Relaxed point defects in SbKNa2 (Fm-3m)

Each is one defect in a periodic cell, named by the atoms that it adds and removes. Nearby atoms may have rearranged, and its site needn't be the most stable one. Unless it was free, the lattice is the bulk crystal's, which may come from another functional.

One Na vacancy (K23Na45Sb23, charge -1), relaxed in r2SCAN+rVV10:
91
Lattice="-7.6693 11.5039 -3.8346 -11.5039 -7.6693 3.8346 7.6693 3.8346 11.5039" pbc="T T T"
Na -5.743 9.472 -1.938
Na -9.523 9.655 -1.893
Sb -11.497 3.84 0.012
K -7.688 3.835 0.002
Sb -3.852 3.822 0.007
K -11.478 7.729 -0.023
Sb -7.663 7.663 -0.02
K -3.792 7.65 0.009
K -15.669 4.181 0.336
Na -5.79 9.639 1.849
Na -9.448 9.736 1.776
Na -9.621 -1.965 1.947
Na -5.722 -1.905 1.887
Na -13.457 1.942 1.869
Na -9.606 1.897 1.916
Na -5.75 1.919 1.901
Na -2.027 1.935 1.926
Na -1.877 5.706 1.883
Na -13.303 5.768 1.909
Na -9.603 5.763 1.917
Na -5.763 5.763 1.916
Na -13.31 -2.048 2.036
K 0.376 0.377 3.457
Sb -7.586 -3.754 3.749
Sb -11.484 -0.008 3.835
K -7.639 -0.005 3.798
Sb -3.839 0.026 3.817
Sb -7.677 3.834 3.829
Sb -11.479 7.675 3.811
K -7.694 7.708 3.802
Sb -3.859 7.669 3.834
K -3.812 11.463 3.816
Sb -15.249 3.755 3.904
K -11.501 3.801 3.863
K -3.849 3.87 3.865
Sb -0.081 3.922 3.914
K -0.029 7.653 3.876
K -11.16 -4.166 4.169
Na -9.583 -1.809 5.749
Na -5.749 1.917 5.746
Na -1.882 1.885 5.707
Na 1.964 5.715 5.719
Na -13.462 5.792 5.701
Na -5.783 5.769 5.744
Na -5.749 9.582 5.744
Na -1.941 13.393 5.722
Na -5.784 -1.962 5.779
Na -13.398 1.886 5.77
Na -9.574 1.905 5.763
Na -9.585 5.754 5.752
Na -1.963 5.767 5.775
Na -1.941 9.565 5.769
Na 1.909 1.924 5.86
K -8.003 -4.167 7.329
K -0.032 11.502 7.634
Sb -0.074 15.266 7.572
Sb -7.677 0.012 7.661
K -3.829 -0.033 7.657
Sb 0.007 0.016 7.68
Sb -11.494 3.823 7.662
K -7.65 3.844 7.687
Sb -3.871 3.845 7.693
Sb 3.816 3.828 7.669
K -0.043 3.873 7.665
K -3.877 7.649 7.7
K -11.552 7.651 7.651
Sb -7.681 7.678 7.659
Sb -0.011 7.675 7.681
Sb -3.838 11.491 7.66
Na -5.873 -2.033 9.465
Na -1.925 -1.921 9.591
Na -9.597 1.919 9.578
Na -5.749 1.9 9.59
Na -1.933 1.918 9.577
Na 1.917 1.92 9.566
Na -1.949 5.746 9.6
Na -9.547 5.781 9.613
Na 1.901 5.75 9.59
Na -5.79 9.551 9.63
Na -1.926 9.589 9.579
Na 1.917 9.585 9.582
Na -5.877 5.85 9.726
K -7.652 -0.004 11.504
Sb -3.836 -0.022 11.479
K 0.033 0.029 11.498
Sb -7.672 3.797 11.52
K -3.877 3.809 11.507
Sb -0.009 3.843 11.489
K 3.847 3.817 11.458
Na -1.921 -1.915 13.311
Na -5.703 -1.874 13.441
